Orthorhombic PdSbAs from first principles

PdSbAs was modelled from NiSbAs (Pmn21; itself a constructed crystal) by replacing Ni by Pd.

How was it computed?
Our DFT code relaxed the cell in r2SCAN, with our DFT code's soft PAW datasets, plane waves to 500 eV, Gaussian smearing of 0.1 eV. A copy was also relaxed with the hybrid HSE06 (our DFT code), PBEsol (our DFT code) and the machine-learned potential PET-OMat-S.

Computing times, on virtual CPUs of a shared AMD EPYC server
Method | k-points | One run
r2SCAN (our DFT code) | 11×8×7 | 2.8 min on 1 CPU
r2SCAN (VASP) | 11×8×7 | not given
PBEsol (our DFT code) | 11×8×7 | 79 s on 1 CPU
MS1 (VASP) | 11×8×7 | not given
r2SCAN (our DFT code, second run) | 11×8×7 | 98 s on 1 CPU
HSE06 (our DFT code) | 10×8×7 | 1.7 min on 8 CPUs
HSE12 (our DFT code) | 10×8×7 | 97 s on 8 CPUs
PET-OMat-S | n/a | under 1 s on 1 CPU
One run is the wall time to compute the 6-atom cell from scratch, at fixed geometry with those k-points, plus any analysis of its bands, orbitals and charges, which differs between methods.

HSE06 tends to make a metal's bands too wide and its moments too large, so a GGA is often nearer to measurement. The density of states is a broadened average over interpolated bands, and can be 20% or more from the value at the Fermi level itself.

Where are the atoms?
The crystal is orthorhombic (Pmn21). Its primitive cell in fractional coordinates:
a, b, c = 3.951, 5.119, 6.325 Å; α, β, γ = 90°, 90°, 90°
Pd 0 0.2323 0.9995
Pd 0.5 0.7677 0.4995
As 0 0.0415 0.6333
As 0.5 0.9585 0.1333
Sb 0 0.4516 0.3776
Sb 0.5 0.5484 0.8776

What does the calculation predict?
Formation energy (eV/atom): r2SCAN gives −0.325, HSE06 gives −0.404, PBEsol gives −0.330, PET-OMat-S gives −0.301
Volume per atom (Å³): r2SCAN gives 21.32, HSE06 gives 20.95, PBEsol gives 20.85, PET-OMat-S gives 21.83
Bulk modulus (GPa): HSE06 gives 109, PBEsol gives 109, PET-OMat-S gives 94
Density of states at E_F (states/eV per atom): r2SCAN gives 0.38, HSE06 gives 0.32, PBEsol gives 0.42
Shear modulus (GPa): HSE06 gives 41, PBEsol gives 35, PET-OMat-S gives 25
Debye temperature from elasticity (K): HSE06 gives 274, PBEsol gives 254, PET-OMat-S gives 218
Highest phonon at Γ (cm⁻¹): r2SCAN gives 223, HSE06 gives 236, PBEsol gives 230, PET-OMat-S gives 208

It has no band gap in r2SCAN. It has none in HSE06 or HSE12 either.

What is known of its stability?
At 0 K, r2SCAN finds no imaginary vibration at the zone centre.